Relaxed surfaces of Cu2Al2NiAuAg (P4/nmm)

Miller indices refer to the conventional cell with roughly a = 2.9 Å, c = 22.1 Å. A slab's termination, or an adsorbate's site, needn't be the most stable one. Unless it was free, the lattice is the bulk crystal's, which may come from another functional.

A (001) slab (2 Ag, 4 Al, 2 Au, 4 Cu and 2 Ni atoms), relaxed in RPBE:
14
Lattice="3.004 0 0 0 3.004 0 0 0 34.7733" pbc="T T F"
Ag 0.751 0.751 7.253
Au 2.253 2.253 9.288
Cu 0.751 0.751 11.009
Al 2.253 2.253 12.437
Ni 0.751 0.751 13.816
Al 2.253 2.253 15.23
Cu 0.751 0.751 16.675
Cu 2.253 2.253 18.099
Al 0.751 0.751 19.543
Ni 2.253 2.253 20.958
Al 0.751 0.751 22.337
Cu 2.253 2.253 23.765
Au 0.751 0.751 25.485
Ag 2.253 2.253 27.52

A (001) slab with O added as an adsorbate (8 Ag, 16 Al, 8 Au, 16 Cu, 8 Ni and 1 O atoms), relaxed in RPBE with the first 28 atoms held:
57
Lattice="6.0079 0 0 0 6.0079 0 0 0 34.7733" pbc="T T F"
Ag 0.751 0.751 6.003
Ag 3.755 0.751 6.003
Ag 0.751 3.755 6.003
Ag 3.755 3.755 6.003
Au 2.253 2.253 8.038
Au 5.257 2.253 8.038
Au 2.253 5.257 8.038
Au 5.257 5.257 8.038
Cu 0.751 0.751 9.759
Cu 3.755 0.751 9.759
Cu 0.751 3.755 9.759
Cu 3.755 3.755 9.759
Al 2.253 2.253 11.187
Al 5.257 2.253 11.187
Al 2.253 5.257 11.187
Al 5.257 5.257 11.187
Ni 0.751 0.751 12.566
Ni 3.755 0.751 12.566
Ni 0.751 3.755 12.566
Ni 3.755 3.755 12.566
Al 2.253 2.253 13.98
Al 5.257 2.253 13.98
Al 2.253 5.257 13.98
Al 5.257 5.257 13.98
Cu 0.751 0.751 15.425
Cu 3.755 0.751 15.425
Cu 0.751 3.755 15.425
Cu 3.755 3.755 15.425
Cu 2.255 2.252 16.846
Cu 5.26 2.252 16.846
Cu 2.255 5.258 16.846
Cu 5.26 5.258 16.846
Al 0.756 0.751 18.288
Al 3.76 0.751 18.293
Al 0.756 3.755 18.293
Al 3.759 3.755 18.276
Ni 2.23 2.222 19.703
Ni 5.295 2.223 19.703
Ni 2.23 5.288 19.703
Ni 5.295 5.287 19.703
Al 3.763 3.755 20.968
Al 3.764 0.751 21.085
Al 0.761 3.755 21.086
Al 0.759 0.751 21.178
Cu 2.387 2.374 22.537
Cu 5.145 2.376 22.535
Cu 2.387 5.136 22.537
Cu 5.145 5.134 22.535
Au 0.765 0.751 23.945
Au 3.77 0.751 24.239
Au 0.767 3.755 24.237
Au 3.769 3.755 24.517
Ag 2.251 2.229 26.331
Ag 5.295 2.235 26.333
Ag 2.251 5.28 26.331
Ag 5.295 5.275 26.333
O 0.771 0.751 27.211

A (001) slab (8 Ag, 16 Al, 8 Au, 16 Cu and 8 Ni atoms), relaxed in RPBE with the first 28 atoms held:
56
Lattice="6.0079 0 0 0 6.0079 0 0 0 34.7733" pbc="T T F"
Ag 0.751 0.751 6.003
Ag 3.755 0.751 6.003
Ag 0.751 3.755 6.003
Ag 3.755 3.755 6.003
Au 2.253 2.253 8.038
Au 5.257 2.253 8.038
Au 2.253 5.257 8.038
Au 5.257 5.257 8.038
Cu 0.751 0.751 9.759
Cu 3.755 0.751 9.759
Cu 0.751 3.755 9.759
Cu 3.755 3.755 9.759
Al 2.253 2.253 11.187
Al 5.257 2.253 11.187
Al 2.253 5.257 11.187
Al 5.257 5.257 11.187
Ni 0.751 0.751 12.566
Ni 3.755 0.751 12.566
Ni 0.751 3.755 12.566
Ni 3.755 3.755 12.566
Al 2.253 2.253 13.98
Al 5.257 2.253 13.98
Al 2.253 5.257 13.98
Al 5.257 5.257 13.98
Cu 0.751 0.751 15.425
Cu 3.755 0.751 15.425
Cu 0.751 3.755 15.425
Cu 3.755 3.755 15.425
Cu 2.254 2.253 16.845
Cu 5.258 2.253 16.845
Cu 2.254 5.257 16.845
Cu 5.258 5.257 16.845
Al 0.753 0.751 18.289
Al 3.757 0.751 18.288
Al 0.753 3.755 18.288
Al 3.757 3.755 18.289
Ni 2.257 2.254 19.7
Ni 5.259 2.254 19.7
Ni 2.257 5.256 19.7
Ni 5.259 5.256 19.7
Al 0.755 0.751 21.077
Al 3.759 0.751 21.08
Al 0.755 3.755 21.08
Al 3.759 3.755 21.083
Cu 2.255 2.251 22.506
Cu 5.264 2.251 22.506
Cu 2.255 5.259 22.506
Cu 5.264 5.259 22.506
Au 0.757 0.751 24.232
Au 3.761 0.751 24.229
Au 0.757 3.755 24.229
Au 3.761 3.755 24.225
Ag 2.26 2.254 26.267
Ag 5.263 2.254 26.267
Ag 2.26 5.256 26.267
Ag 5.263 5.256 26.267
